Relaxed point defects in NbAg3Te4 (P-43m)

Each is one defect in a periodic cell, named by the atoms that it adds and removes. Nearby atoms may have rearranged, and its site needn't be the most stable one. Unless it was free, the lattice is the bulk crystal's, which may come from another functional.

One Ag vacancy (Ag23Nb8Te32), relaxed in r2SCAN+rVV10:
63
Lattice="12.6797 0 0 0 12.6797 0 12.6797 12.6797 12.6797" pbc="T T T"
Nb 0.016 0 0
Nb 6.324 0 0
Ag 9.51 0 0
Nb 0 6.34 0
Ag 3.17 6.34 0
Nb 6.34 6.34 0
Ag 9.51 6.34 0
Ag 12.736 3.126 0.06
Ag 6.284 9.554 0.06
Te 1.719 1.434 1.434
Te 4.621 11.246 1.434
Te 7.881 1.567 1.567
Te 4.784 4.77 1.551
Te 11.128 4.769 1.558
Te 1.556 7.91 1.551
Te 7.892 7.911 1.558
Te 11.139 11.112 1.567
Ag 6.284 12.619 3.126
Ag 12.736 12.74 3.126
Ag 6.339 6.338 3.166
Ag 12.681 6.342 3.166
Te 7.9 4.778 4.778
Te 14.242 4.777 4.777
Te 4.778 7.903 4.777
Te 11.119 7.902 4.778
Te 7.892 11.122 4.769
Te 14.235 11.129 4.77
Te 4.784 14.231 4.77
Te 11.128 14.238 4.769
Ag 9.51 6.34 6.34
Nb 12.682 6.34 6.34
Ag 15.85 6.34 6.34
Nb 19.017 6.34 6.34
Ag 12.681 9.514 6.338
Ag 19.018 9.514 6.342
Nb 6.34 12.68 6.34
Ag 9.51 12.68 6.34
Nb 12.68 12.68 6.34
Ag 15.85 12.68 6.34
Ag 6.339 15.845 6.338
Ag 12.681 15.845 6.342
Te 14.242 7.903 7.903
Te 20.58 7.902 7.902
Te 11.128 11.122 7.911
Te 17.464 11.129 7.91
Te 14.235 14.231 7.91
Te 20.572 14.238 7.911
Te 11.119 17.458 7.902
Te 17.458 17.457 7.903
Ag 12.681 19.018 9.514
Ag 19.018 19.022 9.514
Ag 12.736 12.619 9.554
Ag 18.963 12.74 9.554
Te 20.561 11.112 11.112
Te 11.139 14.247 11.112
Te 14.235 17.449 11.129
Te 20.572 17.449 11.122
Te 11.128 20.59 11.122
Te 17.464 20.59 11.129
Te 14.399 11.246 11.246
Te 17.301 14.114 11.246
Ag 18.963 15.805 12.619
Ag 12.736 22.234 12.619
